Relaxed structures: Fd-3m C(100) on P-43m Cu3TaSe4(100)

10 cells of C(100) on 2 of Cu3TaSe4(100), with [01-2] along [011]; the film is strained by −0.1% and −0.1% in the plane and +0.1% along its normal. The learned potential PET-MAD placed the film on the substrate, for up to three pairs of terminations. DFT then relaxed up to 6 Å on each side of the interface, with the rest of the substrate held and the rest of the film rigid, and the same atoms of each slab alone.

The interface (C160Cu24H20Se32Ta8), relaxed in r2SCAN+rVV10:
244
Lattice="5.6194 5.6194 0 -5.6194 5.6194 0 0 0 51.2" pbc="T T F"
Cu 2.8 2.812 6.561
Se 1.387 7.006 7.65
Se 1.371 1.375 7.691
Se -1.388 4.231 7.654
Se 4.24 4.24 7.689
Ta 2.807 8.429 8.987
Ta 2.806 2.809 9.137
Cu -0.005 2.867 9.088
Cu -2.756 5.614 9.084
Cu 2.743 5.622 9.085
Cu 0 8.363 9.085
Se 4.202 7.028 10.447
Se 1.407 9.823 10.45
Se 1.39 4.224 10.526
Se -1.399 7.009 10.523
Cu -2.81 2.81 11.884
Cu 2.81 2.81 11.884
Se 1.397 1.397 13.282
Se -1.397 4.222 13.282
Se 4.222 4.222 13.282
Se 1.397 7.017 13.282
Ta -2.81 2.81 14.694
Cu 0 2.81 14.694
Ta 2.81 2.81 14.694
Cu -2.81 5.619 14.694
Cu 2.81 5.619 14.694
Cu 0 8.429 14.694
Se -1.397 1.397 16.107
Se -4.222 4.222 16.107
Se 1.397 4.222 16.107
Se -1.397 7.017 16.107
Cu -2.81 2.81 17.504
Cu 2.81 2.81 17.504
Se 1.397 1.397 18.901
Se -1.397 4.222 18.901
Se 4.222 4.222 18.901
Se 1.397 7.017 18.901
Ta -2.81 2.81 20.313
Cu 0 2.81 20.313
Ta 2.81 2.81 20.313
Cu -2.81 5.619 20.313
Cu 2.81 5.619 20.313
Cu 0 8.429 20.313
Se -1.397 1.397 21.726
Se -4.222 4.222 21.726
Se 1.397 4.222 21.726
Se -1.397 7.017 21.726
Cu -2.793 2.824 23.095
Cu 2.832 2.838 23.145
Se -1.336 4.218 24.457
Se 4.202 4.303 24.546
Se -4.173 7.027 24.547
Se 1.385 7.072 24.487
Ta -2.785 2.848 25.857
Cu 0.024 2.836 25.924
Cu 2.696 5.647 25.949
Cu -2.644 5.671 25.889
Cu 0.024 8.496 25.9
Ta 2.831 2.85 25.983
Se -4.112 4.304 27.308
Se -1.319 7.097 27.313
Se 4.177 7.052 27.342
Se 1.381 4.206 27.362
Cu -2.684 2.971 28.656
C 1.063 1.285 30.508
C -2.285 2.368 30.466
C 0.442 2.527 30.509
C -2.958 3.687 30.461
C 2.185 4.661 30.514
C -1.185 5.776 30.518
C 1.566 5.905 30.515
C -1.805 7.018 30.513
C -0.063 9.151 30.511
C -0.683 10.393 30.509
C 0.189 0.22 31.18
C -0.932 2.465 31.185
C 1.313 3.593 31.18
C -2.064 4.718 31.183
C 3.561 4.714 31.182
C 0.191 5.842 31.184
C -3.18 6.963 31.179
C 2.443 6.959 31.189
C -0.937 8.086 31.181
C 1.31 9.212 31.188
C -0.448 1.305 32.126
C 1.952 2.506 32.122
C -1.427 3.626 32.113
C 0.669 4.677 32.124
C -2.699 5.801 32.127
C 3.079 5.878 32.129
C -0.292 7.004 32.128
C 1.805 8.05 32.117
C -1.576 9.171 32.129
C 0.827 10.373 32.128
C 0.752 1.905 32.993
C -2.618 3.026 32.988
C -0.381 4.153 33.044
C 1.875 5.276 32.993
C -1.498 6.404 32.996
C 0.758 7.529 33.048
C -0.372 9.773 32.999
C 2.995 3.027 33.051
C -3.745 5.28 33.053
C 4.127 6.399 33.051
C 0.191 3.025 33.906
C -3.178 4.146 33.907
C 2.433 4.159 33.911
C -0.94 5.285 33.909
C 4.688 5.271 33.914
C -4.311 6.409 33.911
C 1.317 6.396 33.909
C -2.055 7.519 33.913
C 3.56 7.528 33.91
C 0.187 8.654 33.913
C 0.189 0.22 34.801
C -0.934 2.468 34.801
C 1.313 3.592 34.801
C -2.058 4.715 34.801
C 3.561 4.716 34.801
C 0.189 5.839 34.801
C -3.182 6.963 34.801
C 2.437 6.963 34.801
C -0.934 8.087 34.801
C 1.313 9.211 34.801
C -0.373 1.344 35.691
C 1.875 2.468 35.691
C -1.496 3.592 35.691
C 0.751 4.715 35.691
C -2.62 5.839 35.691
C 2.999 5.839 35.691
C -0.373 6.963 35.691
C 1.875 8.087 35.691
C -1.496 9.211 35.691
C 0.751 10.335 35.691
C 0.751 1.906 36.582
C -2.62 3.03 36.582
C 2.999 3.03 36.582
C -0.373 4.154 36.582
C -3.744 5.277 36.582
C 1.875 5.277 36.582
C -1.496 6.401 36.582
C 4.123 6.401 36.582
C 0.751 7.525 36.582
C -0.373 9.773 36.582
C 0.189 3.03 37.472
C -3.182 4.154 37.472
C 2.437 4.154 37.472
C -0.935 5.277 37.472
C 4.685 5.277 37.472
C -4.306 6.401 37.472
C 1.313 6.401 37.472
C -2.058 7.525 37.472
C 3.561 7.525 37.472
C 0.189 8.649 37.472
C 0.189 0.22 38.363
C -0.934 2.468 38.363
C 1.313 3.592 38.363
C -2.058 4.715 38.363
C 3.561 4.716 38.363
C 0.189 5.839 38.363
C -3.182 6.963 38.363
C 2.437 6.963 38.363
C -0.934 8.087 38.363
C 1.313 9.211 38.363
C -0.373 1.344 39.253
C 1.875 2.468 39.253
C -1.496 3.592 39.253
C 0.751 4.715 39.253
C -2.62 5.839 39.253
C 2.999 5.839 39.253
C -0.373 6.963 39.253
C 1.875 8.087 39.253
C -1.496 9.211 39.253
C 0.751 10.335 39.253
C 0.751 1.905 40.139
C -2.62 3.029 40.139
C 2.999 3.029 40.139
C -0.373 4.153 40.139
C -3.744 5.277 40.139
C 1.875 5.277 40.139
C -1.497 6.401 40.139
C 4.123 6.401 40.139
C 0.751 7.525 40.139
C -0.373 9.773 40.139
C 0.189 3.029 41.028
C -3.183 4.153 41.028
C 2.437 4.153 41.028
C -0.935 5.277 41.028
C 4.684 5.277 41.028
C -4.306 6.401 41.028
C 1.313 6.401 41.028
C -2.059 7.525 41.028
C 3.561 7.525 41.028
C 0.189 8.649 41.028
C 0.191 0.218 41.911
C -0.933 2.466 41.911
C 1.314 3.59 41.911
C -2.057 4.713 41.911
C 3.562 4.713 41.911
C 0.191 5.837 41.911
C -3.181 6.961 41.911
C 2.438 6.961 41.911
C -0.933 8.085 41.911
C 1.314 9.209 41.911
C -0.371 1.339 42.811
C 1.877 2.463 42.811
C -1.495 3.587 42.811
C 0.753 4.711 42.811
C -2.619 5.835 42.811
C 3.001 5.835 42.811
C -0.371 6.959 42.811
C 1.877 8.083 42.811
C -1.495 9.207 42.811
C 0.753 10.33 42.811
C 0.685 2.038 43.646
C -2.687 3.162 43.646
C 2.933 3.162 43.646
C -0.439 4.286 43.646
C -3.81 5.41 43.646
C 1.809 5.41 43.646
C -1.563 6.534 43.646
C 4.057 6.534 43.646
C 0.685 7.658 43.646
C -0.439 9.905 43.646
H 0.235 2.939 43.897
H -3.137 4.063 43.897
H 2.482 4.063 43.897
H -0.889 5.187 43.897
H 4.73 5.187 43.897
H -4.261 6.311 43.897
H 1.359 6.311 43.897
H -2.013 7.434 43.897
H 3.606 7.434 43.897
H 0.235 8.558 43.897
H 0.857 1.684 44.663
H -2.514 2.808 44.663
H -0.267 3.932 44.663
H -3.638 5.056 44.663
H 1.981 5.056 44.663
H -1.39 6.179 44.663
H 4.229 6.18 44.663
H 0.857 7.303 44.663
H -2.514 8.427 44.663
H -0.267 9.551 44.663
